Relaxed structures: P-3m1 BaMg2Sb2(0001) on R-3c Al2O3(0001)

1 cell of BaMg2Sb2(0001) on 1 of Al2O3(0001), with [1-210] along [1-210]; the film is strained by −0.6% and −0.6% in the plane and +0.4% along its normal. The learned potential PET-MAD placed the film on the substrate, for up to three pairs of terminations. DFT then relaxed up to 6 Å on each side of the interface, with the rest of the substrate held and the rest of the film rigid, and the same atoms of each slab alone.

The interface (16 Al, 3 Ba, 6 Mg, 24 O and 6 Sb atoms), relaxed in r2SCAN+rVV10:
55
Lattice="4.7491 0 0 -2.3745 4.1128 0 0 0 53.76" pbc="T T F"
Al 0.001 2.742 7.04
O 3.249 0.062 7.233
O 0.804 1.268 7.233
O 3.071 2.781 7.232
Al 2.375 1.37 8.116
Al 0 0 8.379
O 1.637 0.089 9.38
O 3.853 1.371 9.381
O 1.634 2.649 9.379
Al 0 2.741 10.255
Al 2.374 1.371 10.711
O 0.727 1.482 11.557
O -1.454 2.742 11.557
O 0.727 4.001 11.557
Al 0 0 12.395
Al 0 2.742 12.878
O 1.454 0 13.716
O -0.727 1.26 13.716
O 1.647 2.853 13.716
Al 2.374 1.371 14.554
Al 0 0 15.036
O 3.102 0.111 15.874
O 0.92 1.371 15.874
O 3.102 2.631 15.874
Al 0 2.742 16.712
Al 2.374 1.371 17.195
O -0.727 1.482 18.033
O 1.454 2.742 18.033
O -0.727 4.001 18.033
Al 0 0 18.871
Al 0 2.742 19.349
O 3.284 0.001 20.203
O 0.733 1.268 20.203
O 3.106 2.843 20.203
Al 2.374 1.371 21.114
Al 0 0 21.488
O 1.601 0.119 22.363
O 3.845 1.327 22.364
O 1.678 2.666 22.363
Al 0 2.742 22.9
Mg 2.375 1.372 24.048
Sb 0.003 2.745 25.456
Ba 0 0.003 27.551
Sb 2.374 1.374 29.753
Mg -0.001 2.745 30.636
Mg 2.374 1.374 32.653
Sb -0.001 2.745 33.536
Ba -0.001 0.003 35.736
Sb 2.374 1.374 37.936
Mg -0.001 2.745 38.819
Mg 2.374 1.374 40.836
Sb -0.001 2.745 41.719
Ba -0.003 0.006 43.912
Sb 2.372 1.373 46.225
Mg -0.004 2.742 46.774

The strained slab of P-3m1 BaMg2Sb2(0001) alone (3 Ba, 6 Mg and 6 Sb atoms), relaxed in r2SCAN+rVV10:
15
Lattice="4.7491 0 0 -2.3745 4.1128 0 0 0 35.84" pbc="T T F"
Mg 2.368 1.372 6.879
Sb -0.004 2.742 7.437
Ba 2.37 4.112 9.747
Sb 2.372 1.368 11.94
Mg -0.003 2.739 12.824
Mg 2.372 1.368 14.84
Sb -0.002 2.739 15.724
Ba 2.372 4.11 17.923
Sb 2.372 1.368 20.123
Mg -0.003 2.739 21.006
Mg 2.372 1.368 23.023
Sb -0.002 2.739 23.907
Ba 4.744 0 26.1
Sb 2.37 1.367 28.413
Mg -0.006 2.736 28.961
